Relaxed structures from a DFT study of interstitial H at the coincidence interface of Al-terminated θ-CuAl2(001) with Ti(0001)

They can include metastable forms and reference structures, such as a clean host or a free molecule. Learned potentials proposed many of the starting structures, and made any amorphous part.

A slab (Al60Cu30HTi60, net moment 6.5 μB), relaxed in r2SCAN with the first 33 atoms held:
151
Lattice="6.0007 6.0007 0 -12.0015 6.0007 0 0 0 32.61" pbc="T T F"
Ti -7.492 8.605 13.248
Ti 0.922 6.165 13.272
Ti -0.301 1.353 13.446
Ti -3.84 4.972 13.382
Ti 3.599 5.186 13.503
Ti -0.138 8.637 13.491
Ti -2.746 9.723 13.536
Ti -0.957 4.064 13.693
Ti -9.323 6.45 13.74
Ti -4.796 7.582 13.754
Ti 1.766 3.114 14.02
Ti -6.548 5.341 14.112
Ti -2.065 6.854 14.126
Ti -3.009 1.9 14.181
Ti -5.499 10.45 14.173
Cu -2.578 4.207 15.581
Cu 0.561 7.338 15.555
Cu -8.02 9.751 15.587
Al -4.906 3.702 15.719
Cu -11.01 6.674 15.705
Al -6.831 7.6 15.739
Al 1.985 5.353 15.826
Al -0.518 2.738 15.978
Al -9.131 5.097 15.972
Al 4.624 6.164 15.962
Al -4.099 6.186 16.127
Cu -3.94 8.69 16.074
Al -1.425 8.85 16.081
Al -0.828 5.589 16.41
Cu -6.556 5.29 16.787
Al -9.556 8.259 16.788
Al -5.887 10.033 16.922
Al -3.26 1.994 16.977
Ti -2.154 5.578 6.502
Ti -7.038 4.194 6.624
Ti 2.475 6.779 6.649
Ti 1.296 1.802 6.702
Ti 0.705 4.708 6.695
Ti 5.411 5.877 6.684
Ti -7.885 7.081 6.691
Ti -3.025 8.297 6.705
Ti -5.914 8.977 6.737
Ti -3.992 3.595 6.788
Ti -1.344 2.507 7.04
Ti -9.731 4.927 7.021
Ti 3.448 3.722 7.107
Ti -0.165 7.312 7.095
Ti -4.895 6.173 7.159
Ti -5.765 3.295 8.896
Ti -1.035 4.47 8.867
Ti 3.781 5.667 8.858
Ti -6.859 5.79 8.934
Ti -9.434 6.826 8.95
Ti -3.255 2.194 9.022
Ti 1.503 3.341 8.955
Ti -2.11 6.992 8.966
Ti -4.591 8.091 8.997
Ti -5.671 10.604 8.951
Ti 1.14 6.019 9.185
Ti -7.258 8.428 9.25
Ti -2.458 9.675 9.192
Ti -0.116 1.258 9.265
Ti -3.658 4.853 9.346
Ti 3.293 3.898 11.038
Ti -0.285 7.497 10.979
Ti -1.502 2.716 11.234
Ti -9.888 5.051 11.232
Ti -5.097 6.322 11.201
Ti -6.718 4.166 11.437
Ti 2.921 6.586 11.381
Ti 0.68 4.221 11.47
Ti -1.82 5.381 11.461
Ti -7.74 6.628 11.468
Ti -10.269 7.713 11.486
Ti -5.464 8.984 11.486
Ti -6.549 11.444 11.509
Ti -4.186 3.031 11.552
Ti -2.937 7.878 11.587
Cu 3.396 4.493 17.823
Cu -5.539 7.422 17.818
Cu 0.262 1.407 17.88
Cu -2.718 4.455 17.911
Cu 0.335 7.375 17.915
Cu -2.436 10.13 17.98
Al -9.601 6.304 18.842
Al -7.691 8.315 18.946
Al -1.654 2.42 19.132
Al -4.694 3.408 19.131
Al 1.282 3.489 19.052
Al -3.659 6.415 19.105
Al -4.547 9.357 19.096
Al -6.581 5.375 19.223
Al -0.651 5.388 19.178
Al 2.392 6.421 19.169
Al -1.673 8.227 19.244
Al -6.543 11.332 19.161
Cu 0.39 1.394 20.234
Cu 3.374 4.383 20.234
Cu -8.638 4.402 20.315
Cu -2.669 4.401 20.309
Cu -5.662 7.438 20.264
Cu 0.382 7.394 20.351
Al -10.677 5.36 21.43
Al -9.605 8.379 21.422
Al -6.617 9.444 21.445
Al -3.607 2.358 21.527
Al -6.595 3.428 21.544
Al -0.594 3.47 21.468
Al -4.716 5.37 21.48
Al 1.303 5.362 21.522
Al 4.312 6.449 21.451
Al -7.713 6.469 21.476
Al -3.59 8.327 21.507
Al -1.667 6.442 21.553
Cu 0.365 1.394 22.616
Cu -8.663 4.394 22.685
Cu -2.671 4.407 22.698
Cu 3.345 4.416 22.665
Cu -5.659 7.421 22.671
Cu 0.365 7.398 22.809
Al -1.689 2.333 23.783
Al 1.29 3.431 23.799
Al -6.617 5.384 23.826
Al -9.596 6.467 23.813
Al -7.711 8.365 23.832
Al -4.734 9.475 23.831
Al -6.612 11.356 23.802
Al -4.718 3.474 23.908
Al -0.622 5.338 23.915
Al 2.409 6.43 23.924
Al -3.603 6.48 23.854
Al -1.691 8.362 23.925
Cu 0.367 1.389 25.052
Cu -8.7 4.43 25.119
Cu -2.688 4.403 25.148
Cu 3.331 4.395 25.146
Cu -5.673 7.431 25.124
Cu 0.37 7.397 25.34
Al 1.148 5.071 26.045
Al -3.346 2.278 26.085
Al -0.706 3.304 26.147
Al -6.642 3.63 26.108
Al -4.748 5.381 26.097
Al 4.418 6.392 26.12
Al -7.727 6.482 26.095
Al -1.835 6.501 26.114
Al -9.582 8.3 26.073
Al -3.627 8.369 26.098
Al -6.585 9.51 26.075
Al -4.748 11.35 26.066
H 1.1 7.801 26.753

A slab (Al60Cu30HTi60, net moment 6.5 μB), relaxed in r2SCAN with the first 33 atoms held:
151
Lattice="6.0007 6.0007 0 -12.0015 6.0007 0 0 0 32.61" pbc="T T F"
Ti -7.492 8.605 13.248
Ti 0.922 6.165 13.272
Ti -0.301 1.353 13.446
Ti -3.84 4.972 13.382
Ti 3.599 5.186 13.503
Ti -0.138 8.637 13.491
Ti -2.746 9.723 13.536
Ti -0.957 4.064 13.693
Ti -9.323 6.45 13.74
Ti -4.796 7.582 13.754
Ti 1.766 3.114 14.02
Ti -6.548 5.341 14.112
Ti -2.065 6.854 14.126
Ti -3.009 1.9 14.181
Ti -5.499 10.45 14.173
Cu -2.578 4.207 15.581
Cu 0.561 7.338 15.555
Cu -8.02 9.751 15.587
Al -4.906 3.702 15.719
Cu -11.01 6.674 15.705
Al -6.831 7.6 15.739
Al 1.985 5.353 15.826
Al -0.518 2.738 15.978
Al -9.131 5.097 15.972
Al 4.624 6.164 15.962
Al -4.099 6.186 16.127
Cu -3.94 8.69 16.074
Al -1.425 8.85 16.081
Al -0.828 5.589 16.41
Cu -6.556 5.29 16.787
Al -9.556 8.259 16.788
Al -5.887 10.033 16.922
Al -3.26 1.994 16.977
Ti -2.151 5.581 6.501
Ti -7.035 4.195 6.623
Ti 2.476 6.779 6.647
Ti 1.298 1.802 6.703
Ti 0.706 4.708 6.694
Ti 5.412 5.878 6.683
Ti -7.884 7.082 6.692
Ti -3.024 8.298 6.706
Ti -5.912 8.977 6.736
Ti -3.991 3.596 6.788
Ti -1.342 2.508 7.041
Ti -9.73 4.927 7.021
Ti 3.45 3.723 7.108
Ti -0.163 7.313 7.095
Ti -4.893 6.175 7.16
Ti -5.764 3.296 8.896
Ti -1.034 4.471 8.867
Ti 3.782 5.668 8.858
Ti -6.858 5.791 8.934
Ti -3.254 2.196 9.021
Ti 1.504 3.341 8.954
Ti -9.433 6.826 8.951
Ti -2.109 6.994 8.966
Ti -4.59 8.092 8.998
Ti -5.67 10.605 8.95
Ti 1.141 6.019 9.184
Ti -7.257 8.429 9.25
Ti -2.458 9.676 9.193
Ti -0.115 1.259 9.265
Ti -3.656 4.853 9.345
Ti 3.293 3.899 11.037
Ti -0.283 7.497 10.978
Ti -1.501 2.716 11.233
Ti -9.888 5.051 11.233
Ti -5.096 6.322 11.201
Ti -6.717 4.165 11.438
Ti 2.921 6.587 11.38
Ti 0.681 4.221 11.469
Ti -1.819 5.381 11.461
Ti -7.74 6.628 11.467
Ti -10.269 7.714 11.487
Ti -5.464 8.984 11.486
Ti -6.549 11.444 11.509
Ti -4.185 3.032 11.551
Ti -2.936 7.879 11.588
Cu 3.399 4.492 17.81
Cu -5.542 7.431 17.829
Cu 0.272 1.415 17.893
Cu -2.717 4.459 17.899
Cu 0.309 7.406 17.894
Cu -2.457 10.153 17.996
Al -9.598 6.322 18.886
Al -7.684 8.326 18.945
Al -1.669 2.404 19.132
Al -4.722 3.445 19.093
Al 1.286 3.478 19.061
Al -3.669 6.42 19.104
Al 2.378 6.411 19.124
Al -4.552 9.368 19.123
Al -6.618 5.405 19.237
Al -0.649 5.384 19.154
Al -1.7 8.25 19.239
Al -6.548 11.343 19.154
Cu 3.38 4.38 20.211
Cu 0.387 1.386 20.26
Cu -2.677 4.406 20.284
Cu -5.667 7.446 20.287
Cu 0.369 7.405 20.295
Cu -8.649 4.415 20.362
Al 1.289 5.342 21.447
Al 4.311 6.456 21.441
Al -9.613 8.371 21.43
Al -6.6 9.46 21.447
Al -3.602 2.358 21.466
Al -6.617 3.451 21.536
Al -0.609 3.451 21.468
Al -10.663 5.374 21.501
Al -4.719 5.372 21.479
Al -7.714 6.46 21.537
Al -1.712 6.461 21.488
Al -3.611 8.369 21.564
Cu 3.34 4.428 22.611
Cu 0.348 1.397 22.667
Cu -2.658 4.413 22.668
Cu -5.666 7.406 22.703
Cu 0.341 7.393 22.683
Cu -8.66 4.414 22.797
Al -1.715 2.352 23.821
Al -4.699 3.45 23.821
Al 1.309 3.436 23.801
Al -0.586 5.327 23.827
Al 2.403 6.459 23.809
Al -7.735 8.379 23.789
Al -6.617 11.33 23.797
Al -6.598 5.361 23.91
Al -9.629 6.466 23.925
Al -3.596 6.466 23.858
Al -1.697 8.364 23.92
Al -4.719 9.437 23.921
Cu 0.329 1.387 25.134
Cu -2.644 4.395 25.11
Cu 3.33 4.423 25.056
Cu 0.371 7.362 25.117
Cu -5.664 7.381 25.168
Cu -8.664 4.424 25.336
Al 4.233 6.485 26.049
Al -4.976 11.213 26.048
Al -3.582 2.338 26.079
Al 2.314 2.48 26.139
Al -6.449 3.411 26.115
Al -0.568 3.476 26.06
Al -4.702 5.309 26.096
Al 1.284 5.301 26.058
Al -1.679 6.421 26.106
Al -7.793 6.719 26.099
Al -3.548 8.217 26.114
Al -6.754 9.374 26.151
H -8.232 5.149 26.749

A slab (Al60Cu30HTi60, net moment 6.3 μB), relaxed in r2SCAN with the first 33 atoms held:
151
Lattice="6.0007 6.0007 0 -12.0015 6.0007 0 0 0 32.61" pbc="T T F"
Ti -7.492 8.605 13.248
Ti 0.922 6.165 13.272
Ti -0.301 1.353 13.446
Ti -3.84 4.972 13.382
Ti 3.599 5.186 13.503
Ti -0.138 8.637 13.491
Ti -2.746 9.723 13.536
Ti -0.957 4.064 13.693
Ti -9.323 6.45 13.74
Ti -4.796 7.582 13.754
Ti 1.766 3.114 14.02
Ti -6.548 5.341 14.112
Ti -2.065 6.854 14.126
Ti -3.009 1.9 14.181
Ti -5.499 10.45 14.173
Cu -2.578 4.207 15.581
Cu 0.561 7.338 15.555
Cu -8.02 9.751 15.587
Al -4.906 3.702 15.719
Cu -11.01 6.674 15.705
Al -6.831 7.6 15.739
Al 1.985 5.353 15.826
Al -0.518 2.738 15.978
Al -9.131 5.097 15.972
Al 4.624 6.164 15.962
Al -4.099 6.186 16.127
Cu -3.94 8.69 16.074
Al -1.425 8.85 16.081
Al -0.828 5.589 16.41
Cu -6.556 5.29 16.787
Al -9.556 8.259 16.788
Al -5.887 10.033 16.922
Al -3.26 1.994 16.977
H -1.12 4.062 5.65
Ti -7.116 4.227 6.647
Ti 0.492 4.649 6.625
Ti 2.508 6.603 6.637
Ti 1.323 1.782 6.674
Ti -4.311 3.481 6.678
Ti -2.265 5.269 6.7
Ti 5.421 5.878 6.662
Ti -7.817 7.088 6.716
Ti -3.012 8.236 6.689
Ti -5.884 9.028 6.708
Ti -1.308 2.596 6.944
Ti -9.742 4.894 6.992
Ti 3.457 3.748 7.11
Ti -4.958 6.149 7.115
Ti -0.183 7.334 7.128
Ti -3.252 2.226 8.898
Ti -5.822 3.282 8.94
Ti 1.525 3.372 8.912
Ti 3.821 5.688 8.898
Ti -9.434 6.821 8.929
Ti -5.646 10.627 8.949
Ti -1.01 4.435 8.982
Ti -6.876 5.779 8.961
Ti -2.115 6.957 8.958
Ti -4.617 8.052 8.963
Ti -0.115 1.305 9.233
Ti 1.155 6.032 9.15
Ti -7.268 8.445 9.231
Ti -2.507 9.648 9.186
Ti -3.692 4.855 9.313
Ti 3.291 3.91 11.034
Ti -0.302 7.462 10.985
Ti -9.887 5.056 11.248
Ti -5.11 6.31 11.221
Ti -1.529 2.688 11.264
Ti -6.748 4.158 11.445
Ti 2.903 6.593 11.369
Ti -4.205 3.037 11.507
Ti 0.667 4.228 11.452
Ti -1.851 5.369 11.487
Ti 5.45 5.463 11.496
Ti -7.749 6.642 11.467
Ti -10.276 7.723 11.474
Ti -5.473 8.985 11.469
Ti -2.95 7.872 11.579
Cu 3.398 4.487 17.821
Cu -5.543 7.425 17.824
Cu 0.266 1.408 17.89
Cu -2.715 4.455 17.905
Cu 0.333 7.376 17.902
Cu -2.448 10.141 17.983
Al -9.604 6.312 18.861
Al -7.692 8.318 18.951
Al -1.661 2.409 19.135
Al -4.706 3.424 19.105
Al 1.292 3.475 19.062
Al -3.661 6.418 19.105
Al 2.392 6.407 19.146
Al -4.551 9.359 19.105
Al -6.598 5.391 19.228
Al -0.645 5.373 19.163
Al -1.684 8.232 19.22
Al -6.547 11.336 19.164
Cu 3.378 4.375 20.234
Cu 0.384 1.389 20.256
Cu -8.647 4.409 20.325
Cu -2.673 4.399 20.297
Cu -5.668 7.442 20.277
Cu 0.377 7.394 20.309
Al -9.616 8.375 21.445
Al -3.598 2.358 21.491
Al -6.6 3.445 21.512
Al -0.606 3.459 21.48
Al 1.303 5.345 21.485
Al -10.674 5.37 21.467
Al -4.713 5.375 21.483
Al -1.692 6.447 21.504
Al 4.312 6.445 21.463
Al -7.714 6.472 21.502
Al -3.604 8.347 21.523
Al -6.611 9.448 21.463
Cu 0.348 1.404 22.658
Cu -8.652 4.405 22.708
Cu -2.663 4.415 22.687
Cu 3.352 4.413 22.66
Cu -5.659 7.416 22.694
Cu 0.355 7.403 22.711
Al -1.709 2.351 23.833
Al 1.306 3.451 23.832
Al -7.712 8.369 23.85
Al -6.6 11.352 23.832
Al -4.711 3.466 23.863
Al -6.603 5.369 23.868
Al -0.596 5.351 23.86
Al -9.603 6.466 23.851
Al -3.6 6.474 23.857
Al 2.404 6.452 23.854
Al -1.697 8.359 23.884
Al -4.708 9.466 23.868
Cu 0.348 1.405 25.114
Cu -2.655 4.409 25.133
Cu 3.345 4.41 25.132
Cu -8.656 4.411 25.166
Cu -5.661 7.423 25.155
Cu 0.355 7.406 25.168
Al -3.546 2.316 26.078
Al -6.551 3.514 26.101
Al -0.583 3.47 26.078
Al 1.257 5.297 26.08
Al -4.721 5.353 26.1
Al -7.754 6.512 26.092
Al -1.732 6.476 26.104
Al 4.284 6.479 26.08
Al -9.597 8.346 26.1
Al -3.568 8.315 26.1
Al -6.582 9.51 26.093
Al -4.741 11.337 26.091

A slab (Al60Cu30HTi60, net moment 7.3 μB), relaxed in r2SCAN with the first 33 atoms held:
151
Lattice="6.0007 6.0007 0 -12.0015 6.0007 0 0 0 32.61" pbc="T T F"
Ti -7.492 8.605 13.248
Ti 0.922 6.165 13.272
Ti -0.301 1.353 13.446
Ti -3.84 4.972 13.382
Ti 3.599 5.186 13.503
Ti -0.138 8.637 13.491
Ti -2.746 9.723 13.536
Ti -0.957 4.064 13.693
Ti -9.323 6.45 13.74
Ti -4.796 7.582 13.754
Ti 1.766 3.114 14.02
Ti -6.548 5.341 14.112
Ti -2.065 6.854 14.126
Ti -3.009 1.9 14.181
Ti -5.499 10.45 14.173
Cu -2.578 4.207 15.581
Cu 0.561 7.338 15.555
Cu -8.02 9.751 15.587
Al -4.906 3.702 15.719
Cu -11.01 6.674 15.705
Al -6.831 7.6 15.739
Al 1.985 5.353 15.826
Al -0.518 2.738 15.978
Al -9.131 5.097 15.972
Al 4.624 6.164 15.962
Al -4.099 6.186 16.127
Cu -3.94 8.69 16.074
Al -1.425 8.85 16.081
Al -0.828 5.589 16.41
Cu -6.556 5.29 16.787
Al -9.556 8.259 16.788
Al -5.887 10.033 16.922
Al -3.26 1.994 16.977
H 2.34 4.858 5.727
Ti 2.547 6.627 6.612
Ti 1.317 1.776 6.681
Ti -4.191 3.476 6.695
Ti -7.1 4.204 6.657
Ti 0.617 4.65 6.657
Ti -2.289 5.392 6.691
Ti 5.489 5.872 6.706
Ti -7.854 7.122 6.722
Ti -3.041 8.264 6.699
Ti -5.924 9.023 6.733
Ti -1.349 2.51 6.975
Ti 3.412 3.78 7.019
Ti -9.735 4.9 6.996
Ti -4.963 6.152 7.116
Ti -0.175 7.345 7.115
Ti -3.261 2.207 8.938
Ti -5.809 3.287 8.923
Ti 1.54 3.35 8.923
Ti -1.028 4.425 8.919
Ti 3.806 5.652 8.875
Ti -6.877 5.79 8.948
Ti -9.452 6.805 8.932
Ti -2.115 6.972 8.966
Ti -4.628 8.053 8.971
Ti -5.638 10.61 8.97
Ti 1.138 6.019 9.149
Ti -0.129 1.296 9.237
Ti -7.288 8.456 9.239
Ti -2.503 9.66 9.192
Ti -3.697 4.86 9.315
Ti -0.297 7.474 10.982
Ti 3.282 3.9 11.066
Ti -5.113 6.307 11.223
Ti -1.526 2.688 11.263
Ti -9.891 5.048 11.268
Ti -6.747 4.159 11.44
Ti 0.662 4.226 11.449
Ti 2.895 6.585 11.359
Ti 1.712 1.714 11.47
Ti -4.202 3.041 11.515
Ti -1.844 5.365 11.467
Ti 5.444 5.459 11.499
Ti -7.752 6.641 11.464
Ti -5.479 8.98 11.469
Ti -2.949 7.868 11.579
Cu 3.398 4.487 17.821
Cu -5.543 7.425 17.824
Cu 0.266 1.408 17.89
Cu -2.716 4.455 17.905
Cu 0.333 7.376 17.902
Cu -2.448 10.141 17.983
Al -9.604 6.312 18.861
Al -7.692 8.318 18.951
Al -1.661 2.409 19.135
Al -4.707 3.424 19.105
Al 1.291 3.475 19.062
Al -3.661 6.418 19.105
Al 2.392 6.408 19.147
Al -4.551 9.359 19.105
Al -6.598 5.391 19.228
Al -0.645 5.373 19.163
Al -1.684 8.232 19.22
Al -6.547 11.336 19.164
Cu 3.378 4.375 20.234
Cu 0.384 1.389 20.256
Cu -8.647 4.409 20.325
Cu -2.673 4.399 20.297
Cu -5.668 7.442 20.277
Cu 0.377 7.394 20.309
Al -9.617 8.375 21.445
Al -3.599 2.358 21.491
Al -6.6 3.445 21.512
Al -0.606 3.459 21.48
Al 1.302 5.345 21.485
Al -10.675 5.37 21.466
Al -4.714 5.375 21.483
Al -1.692 6.447 21.504
Al 4.312 6.445 21.463
Al -7.715 6.472 21.502
Al -3.604 8.347 21.523
Al -6.612 9.448 21.462
Cu 0.347 1.404 22.658
Cu -8.653 4.405 22.708
Cu -2.663 4.415 22.687
Cu 3.351 4.413 22.66
Cu -5.659 7.416 22.694
Cu 0.355 7.403 22.711
Al -1.71 2.351 23.833
Al 1.306 3.451 23.832
Al -7.712 8.369 23.85
Al -6.6 11.352 23.832
Al -4.712 3.465 23.863
Al -6.603 5.369 23.868
Al -0.597 5.351 23.86
Al -9.604 6.466 23.851
Al -3.6 6.474 23.857
Al 2.403 6.452 23.854
Al -1.697 8.359 23.884
Al -4.709 9.466 23.868
Cu 0.348 1.405 25.114
Cu -2.655 4.409 25.133
Cu 3.345 4.41 25.132
Cu -8.657 4.41 25.166
Cu -5.662 7.423 25.155
Cu 0.354 7.406 25.168
Al -3.547 2.316 26.078
Al -6.551 3.513 26.101
Al -0.584 3.47 26.078
Al 1.256 5.297 26.08
Al -4.722 5.352 26.1
Al -7.754 6.512 26.092
Al -1.733 6.476 26.104
Al 4.283 6.479 26.08
Al -9.597 8.346 26.1
Al -3.569 8.315 26.1
Al -6.582 9.51 26.092
Al -4.741 11.337 26.091

A slab (Al60Cu30HTi60, net moment 9.5 μB), relaxed in r2SCAN with the first 33 atoms held:
151
Lattice="6.0007 6.0007 0 -12.0015 6.0007 0 0 0 32.61" pbc="T T F"
Ti -7.492 8.605 13.248
Ti 0.922 6.165 13.272
Ti -0.301 1.353 13.446
Ti -3.84 4.972 13.382
Ti 3.599 5.186 13.503
Ti -0.138 8.637 13.491
Ti -2.746 9.723 13.536
Ti -0.957 4.064 13.693
Ti -9.323 6.45 13.74
Ti -4.796 7.582 13.754
Ti 1.766 3.114 14.02
Ti -6.548 5.341 14.112
Ti -2.065 6.854 14.126
Ti -3.009 1.9 14.181
Ti -5.499 10.45 14.173
Cu -2.578 4.207 15.581
Cu 0.561 7.338 15.555
Cu -8.02 9.751 15.587
Al -4.906 3.702 15.719
Cu -11.01 6.674 15.705
Al -6.831 7.6 15.739
Al 1.985 5.353 15.826
Al -0.518 2.738 15.978
Al -9.131 5.097 15.972
Al 4.624 6.164 15.962
Al -4.099 6.186 16.127
Cu -3.94 8.69 16.074
Al -1.425 8.85 16.081
Al -0.828 5.589 16.41
Cu -6.556 5.29 16.787
Al -9.556 8.259 16.788
Al -5.887 10.033 16.922
Al -3.26 1.994 16.977
H -6.478 5.888 5.682
Ti 1.368 1.807 6.642
Ti 2.512 6.654 6.641
Ti -4.158 3.499 6.739
Ti -7.096 4.295 6.661
Ti 0.587 4.669 6.678
Ti -2.298 5.447 6.666
Ti 5.452 5.909 6.712
Ti -7.685 7.048 6.718
Ti -3.007 8.281 6.709
Ti -5.908 9.122 6.694
Ti -1.337 2.516 6.992
Ti -9.774 4.909 6.995
Ti -5.012 6.078 6.971
Ti 3.429 3.715 7.104
Ti -0.192 7.331 7.102
Ti -5.829 3.263 8.904
Ti 1.514 3.348 8.935
Ti -1.054 4.428 8.903
Ti 3.807 5.663 8.883
Ti -9.423 6.814 8.911
Ti -4.659 8.012 8.893
Ti -3.256 2.2 8.955
Ti -6.851 5.773 9.008
Ti -2.113 6.971 8.975
Ti -5.648 10.602 8.987
Ti -0.105 1.282 9.238
Ti 1.131 6.021 9.152
Ti -7.286 8.444 9.244
Ti -2.528 9.654 9.18
Ti -3.72 4.868 9.285
Ti 3.284 3.905 11.048
Ti -0.295 7.462 10.995
Ti -5.095 6.303 11.247
Ti -1.518 2.686 11.257
Ti -9.882 5.058 11.252
Ti -6.751 4.151 11.432
Ti 2.898 6.588 11.368
Ti -4.2 3.042 11.513
Ti 0.663 4.225 11.455
Ti -1.857 5.359 11.456
Ti 5.448 5.452 11.508
Ti -7.744 6.644 11.478
Ti -10.279 7.718 11.469
Ti -5.47 8.973 11.45
Ti -2.944 7.87 11.576
Cu 3.398 4.487 17.821
Cu -5.543 7.425 17.824
Cu 0.266 1.408 17.89
Cu -2.716 4.455 17.905
Cu 0.333 7.376 17.902
Cu -2.448 10.141 17.983
Al -9.605 6.312 18.861
Al -7.692 8.318 18.951
Al -1.661 2.409 19.135
Al -4.707 3.424 19.105
Al 1.291 3.475 19.062
Al -3.661 6.418 19.105
Al 2.391 6.407 19.147
Al -4.552 9.359 19.105
Al -6.598 5.391 19.228
Al -0.645 5.373 19.163
Al -1.684 8.232 19.22
Al -6.548 11.336 19.164
Cu 3.378 4.375 20.234
Cu 0.384 1.389 20.256
Cu -8.647 4.409 20.324
Cu -2.673 4.399 20.296
Cu -5.668 7.442 20.277
Cu 0.376 7.393 20.309
Al -9.617 8.375 21.445
Al -3.599 2.357 21.491
Al -6.6 3.445 21.512
Al -0.606 3.459 21.48
Al 1.302 5.345 21.485
Al -10.675 5.37 21.466
Al -4.714 5.375 21.483
Al -1.692 6.447 21.504
Al 4.311 6.445 21.463
Al -7.715 6.472 21.502
Al -3.604 8.347 21.523
Al -6.612 9.447 21.462
Cu 0.347 1.404 22.657
Cu -8.653 4.405 22.708
Cu -2.663 4.414 22.687
Cu 3.351 4.413 22.66
Cu -5.659 7.416 22.694
Cu 0.355 7.403 22.711
Al -1.71 2.35 23.833
Al 1.305 3.451 23.832
Al -7.712 8.369 23.85
Al -6.6 11.352 23.832
Al -4.712 3.465 23.863
Al -6.604 5.369 23.869
Al -0.597 5.35 23.86
Al -9.604 6.466 23.851
Al -3.6 6.473 23.857
Al 2.403 6.452 23.854
Al -1.697 8.359 23.884
Al -4.709 9.466 23.868
Cu 0.348 1.405 25.114
Cu -2.656 4.409 25.133
Cu 3.345 4.41 25.131
Cu -8.657 4.41 25.166
Cu -5.662 7.422 25.155
Cu 0.354 7.406 25.168
Al -3.547 2.316 26.078
Al -6.551 3.513 26.101
Al -0.584 3.47 26.078
Al 1.256 5.297 26.08
Al -4.722 5.352 26.1
Al -7.755 6.513 26.092
Al -1.732 6.476 26.104
Al 4.283 6.479 26.08
Al -9.598 8.346 26.1
Al -3.568 8.314 26.1
Al -6.582 9.51 26.092
Al -4.741 11.337 26.091

A slab (Al60Cu30HTi60, net moment 5.7 μB), relaxed in r2SCAN with the first 33 atoms held:
151
Lattice="6.0007 6.0007 0 -12.0015 6.0007 0 0 0 32.61" pbc="T T F"
Ti -7.492 8.605 13.248
Ti 0.922 6.165 13.272
Ti -0.301 1.353 13.446
Ti -3.84 4.972 13.382
Ti 3.599 5.186 13.503
Ti -0.138 8.637 13.491
Ti -2.746 9.723 13.536
Ti -0.957 4.064 13.693
Ti -9.323 6.45 13.74
Ti -4.796 7.582 13.754
Ti 1.766 3.114 14.02
Ti -6.548 5.341 14.112
Ti -2.065 6.854 14.126
Ti -3.009 1.9 14.181
Ti -5.499 10.45 14.173
Cu -2.578 4.207 15.581
Cu 0.561 7.338 15.555
Cu -8.02 9.751 15.587
Al -4.906 3.702 15.719
Cu -11.01 6.674 15.705
Al -6.831 7.6 15.739
Al 1.985 5.353 15.826
Al -0.518 2.738 15.978
Al -9.131 5.097 15.972
Al 4.624 6.164 15.962
Al -4.099 6.186 16.127
Cu -3.94 8.69 16.074
Al -1.425 8.85 16.081
Al -0.828 5.589 16.41
Cu -6.556 5.29 16.787
Al -9.556 8.259 16.788
Al -5.887 10.033 16.922
Al -3.26 1.994 16.977
H -10.852 6.047 5.699
Ti -2.148 5.585 6.493
Ti -7.046 4.196 6.625
Ti 1.31 1.76 6.691
Ti 0.708 4.701 6.685
Ti 5.426 5.866 6.658
Ti 2.481 6.767 6.652
Ti -7.86 7.084 6.714
Ti -3.034 8.309 6.704
Ti -3.983 3.595 6.792
Ti -5.922 8.962 6.752
Ti -9.772 4.979 6.978
Ti -1.336 2.504 7.052
Ti 3.452 3.71 7.109
Ti -0.163 7.312 7.087
Ti -4.886 6.171 7.155
Ti -5.768 3.293 8.892
Ti 1.496 3.334 8.945
Ti -1.038 4.474 8.864
Ti 3.788 5.665 8.856
Ti -6.847 5.79 8.94
Ti -5.665 10.602 8.949
Ti -3.256 2.192 9.022
Ti -9.424 6.824 8.961
Ti -2.109 7.002 8.96
Ti -4.589 8.09 9.002
Ti 1.14 6.016 9.179
Ti -2.467 9.69 9.181
Ti -0.108 1.248 9.275
Ti -3.658 4.854 9.349
Ti -7.256 8.43 9.267
Ti 3.286 3.899 11.04
Ti -0.282 7.494 10.977
Ti -1.506 2.719 11.229
Ti -9.891 5.049 11.245
Ti -5.094 6.321 11.21
Ti -6.72 4.162 11.432
Ti 2.921 6.587 11.38
Ti 0.677 4.22 11.467
Ti -1.82 5.383 11.46
Ti -7.739 6.626 11.472
Ti -10.269 7.713 11.489
Ti -5.464 8.985 11.488
Ti -6.553 11.441 11.507
Ti -4.187 3.031 11.552
Ti -2.934 7.883 11.583
Cu 3.398 4.488 17.821
Cu -5.543 7.426 17.824
Cu 0.266 1.409 17.89
Cu -2.716 4.456 17.905
Cu 0.332 7.377 17.902
Cu -2.448 10.141 17.983
Al -9.605 6.313 18.861
Al -7.692 8.318 18.951
Al -1.661 2.41 19.135
Al -4.707 3.425 19.104
Al 1.291 3.476 19.062
Al -3.662 6.419 19.105
Al 2.391 6.408 19.146
Al -4.552 9.36 19.105
Al -6.598 5.392 19.228
Al -0.645 5.374 19.163
Al -1.685 8.232 19.221
Al -6.548 11.337 19.164
Cu 3.378 4.375 20.234
Cu 0.384 1.389 20.256
Cu -8.647 4.41 20.325
Cu -2.674 4.4 20.297
Cu -5.668 7.443 20.278
Cu 0.376 7.394 20.309
Al -9.617 8.376 21.445
Al -3.599 2.358 21.491
Al -6.6 3.446 21.512
Al -0.606 3.46 21.48
Al 1.302 5.346 21.486
Al -10.675 5.371 21.467
Al -4.714 5.376 21.483
Al -1.692 6.448 21.504
Al 4.311 6.446 21.463
Al -7.715 6.473 21.502
Al -3.604 8.348 21.523
Al -6.612 9.448 21.462
Cu 0.347 1.404 22.658
Cu -8.653 4.406 22.709
Cu -2.663 4.415 22.687
Cu 3.351 4.414 22.66
Cu -5.66 7.417 22.694
Cu 0.354 7.404 22.711
Al -1.71 2.351 23.833
Al 1.305 3.451 23.832
Al -7.713 8.37 23.85
Al -6.6 11.353 23.832
Al -4.712 3.466 23.863
Al -6.604 5.37 23.869
Al -0.597 5.351 23.86
Al -9.604 6.467 23.851
Al -3.6 6.475 23.857
Al 2.403 6.453 23.854
Al -1.697 8.36 23.884
Al -4.709 9.467 23.868
Cu 0.348 1.405 25.114
Cu -2.656 4.41 25.133
Cu 3.345 4.41 25.131
Cu -8.657 4.411 25.167
Cu -5.662 7.424 25.155
Cu 0.354 7.407 25.168
Al -3.547 2.317 26.078
Al -6.551 3.515 26.1
Al -0.584 3.47 26.078
Al 1.256 5.298 26.081
Al -4.722 5.354 26.1
Al -7.755 6.513 26.092
Al -1.733 6.477 26.104
Al 4.284 6.48 26.08
Al -9.598 8.347 26.1
Al -3.569 8.316 26.1
Al -6.583 9.511 26.093
Al -4.741 11.338 26.091
